Relaxed point defects in AgCuGa2O4 (P-6m2)

Each is one defect in a periodic cell, named by the atoms that it adds and removes. Nearby atoms may have rearranged, and its site needn't be the most stable one. Unless it was free, the lattice is the bulk crystal's, which may come from another functional.

One interstitial Ga atom (Ag23Cu23Ga47O92, charge +1), relaxed in r2SCAN:
185
Lattice="10.4144 -7.7307 0 0 -5.1538 11.9235 -8.9266 -10.3076 0" pbc="T T T"
Ag -1.491 -12.88 0.013
Ag 4.465 -12.88 0.009
Ag -2.976 -10.306 0.001
Ag -0.006 -10.304 0.013
Ag 2.98 -10.305 0.012
Ag -4.46 -7.731 0.009
Ag -1.489 -7.728 0.002
Ag 1.488 -7.726 0.011
Ag 4.463 -7.73 0.002
Ag -2.977 -5.155 -0.001
Ag -0.002 -5.154 0.001
Ag 2.975 -5.151 0.002
Ag 5.948 -5.155 0.009
Ag -0.001 -0.001 -0.001
O 1.486 -18.038 2.113
O -2.972 -15.461 2.106
O -0.009 -15.453 2.089
O 2.985 -15.453 2.088
O -4.452 -12.888 2.09
O -1.484 -12.881 2.106
O 1.487 -12.874 2.091
O 4.459 -12.882 2.103
O -5.942 -10.301 2.082
O -2.974 -10.307 2.1
O 0 -10.303 2.105
O 2.971 -10.305 2.105
O 5.94 -10.312 2.089
O 8.924 -10.321 2.08
O -4.464 -7.729 2.105
O -1.488 -7.73 2.099
O 1.49 -7.729 2.103
O 4.464 -7.732 2.099
O 7.428 -7.727 2.082
O -2.981 -5.155 2.098
O 0.001 -5.156 2.099
O 2.981 -5.155 2.099
O 1.489 -2.59 2.08
Ga -0.016 -17.171 3.078
Ga 2.989 -17.172 3.081
Ga -4.46 -14.604 3.101
Ga -1.488 -14.597 3.107
Ga 1.488 -14.584 3.06
Ga 4.464 -14.597 3.104
Ga -5.938 -12.033 3.054
Ga -2.97 -12.023 3.104
Ga 0 -12.015 3.103
Ga 2.973 -12.019 3.102
Ga 5.945 -12.029 3.101
Ga 7.425 -9.459 3.053
Ga -4.46 -9.447 3.103
Ga -1.488 -9.446 3.105
Ga 1.485 -9.444 3.109
Ga 4.454 -9.448 3.102
Ga -2.973 -6.873 3.103
Ga 0 -6.871 3.103
Ga 2.978 -6.872 3.105
Ga 5.948 -6.872 3.102
Ga -1.49 -4.302 3.098
Ga 1.491 -4.301 3.1
Ga -0.001 -1.736 3.075
O -1.481 -16.324 4.115
O 1.489 -16.277 4.095
O 4.458 -16.322 4.115
O -5.945 -13.745 4.11
O -2.974 -13.743 4.117
O 0.002 -13.734 4.116
O 2.975 -13.734 4.116
O 5.949 -13.744 4.116
O -7.401 -11.19 4.09
O -4.461 -11.171 4.111
O -1.488 -11.163 4.118
O 1.488 -11.164 4.117
O 4.462 -11.165 4.115
O 7.432 -11.172 4.11
O -2.977 -8.59 4.116
O -0.002 -8.586 4.116
O 2.975 -8.587 4.117
O 5.946 -8.595 4.112
O 8.89 -8.614 4.092
O -1.489 -6.011 4.114
O 1.49 -6.01 4.114
O 4.468 -6.013 4.116
O -0.002 -3.431 4.109
Ga 1.422 -18.022 5.92
Cu -1.482 -16.32 5.964
Cu 4.466 -16.312 5.962
Cu 1.507 -15.709 5.97
Cu -5.918 -13.781 5.96
Cu 5.953 -13.751 5.962
Cu -2.968 -13.749 5.964
Cu -0.022 -13.679 5.966
Cu 3.001 -13.676 5.965
Cu -6.968 -11.437 5.964
Cu -4.417 -11.181 5.961
Cu -1.488 -11.155 5.964
Cu 1.485 -11.155 5.964
Cu 4.453 -11.167 5.962
Cu 7.397 -11.235 5.959
Cu 8.379 -8.923 5.964
Cu -2.967 -8.587 5.962
Cu 0.002 -8.587 5.963
Cu 2.966 -8.584 5.963
Cu 5.878 -8.599 5.962
Cu -1.491 -6.018 5.96
Cu 1.492 -6.02 5.96
Cu 4.463 -6.013 5.962
Cu 0 -3.445 5.957
O -0.043 -18.923 7.829
O 3.018 -18.921 7.831
O -4.459 -16.321 7.807
O -1.483 -16.321 7.812
O 1.488 -16.27 7.835
O 4.458 -16.321 7.809
O -5.943 -13.746 7.81
O -2.971 -13.743 7.811
O 0.001 -13.733 7.816
O 2.976 -13.732 7.815
O 5.946 -13.746 7.807
O -4.457 -11.171 7.811
O -1.486 -11.164 7.81
O 1.488 -11.164 7.812
O 4.46 -11.165 7.81
O 7.429 -11.174 7.808
O -2.978 -8.59 7.807
O -0.001 -8.589 7.809
O 2.974 -8.589 7.808
O 5.943 -8.593 7.811
O -1.489 -6.013 7.805
O 1.49 -6.012 7.805
O -0.001 -3.435 7.805
Ga 1.486 -19.774 8.829
Ga -2.979 -17.179 8.824
Ga -0.014 -17.173 8.84
Ga 2.985 -17.173 8.835
Ga -7.437 -14.609 8.818
Ga -4.457 -14.605 8.823
Ga -1.487 -14.596 8.828
Ga 4.464 -14.6 8.825
Ga 7.439 -14.602 8.818
Ga -2.97 -12.024 8.823
Ga 0.001 -12.015 8.826
Ga 2.974 -12.017 8.829
Ga 5.943 -12.03 8.821
Ga 8.924 -12.034 8.818
Ga -4.459 -9.449 8.819
Ga -1.488 -9.446 8.82
Ga 1.484 -9.444 8.82
Ga 4.455 -9.448 8.823
Ga 0.001 -6.871 8.817
Ga 2.976 -6.871 8.818
Ga 1.487 -14.586 8.871
Ga -5.939 -12.033 8.865
Ga 7.423 -9.458 8.866
O -0.002 -20.631 9.832
O -1.5 -18.035 9.841
O 1.486 -18.042 9.801
O 4.473 -18.031 9.839
O -5.947 -15.462 9.818
O -2.974 -15.461 9.825
O -0.01 -15.456 9.844
O 2.986 -15.456 9.843
O 5.952 -15.46 9.819
O -7.441 -12.899 9.833
O -4.454 -12.888 9.833
O -1.485 -12.88 9.828
O 1.488 -12.874 9.838
O 4.461 -12.883 9.828
O 7.434 -12.885 9.818
O -2.975 -10.307 9.825
O -0.001 -10.302 9.827
O 2.972 -10.303 9.828
O 5.941 -10.313 9.833
O -1.489 -7.728 9.818
O 1.488 -7.727 9.819
O 4.462 -7.731 9.823
O 0 -5.155 9.819
Ag -0.004 -20.619 11.922
Ag 2.978 -20.619 11.922
Ag -4.461 -18.037 11.916
Ag 1.486 -18.036 11.91
Ag -5.948 -15.457 11.91
Ag 5.948 -15.462 11.914
Ag 7.434 -12.882 11.91
Ag -1.489 -7.736 11.909
Ag 1.485 -7.734 11.909
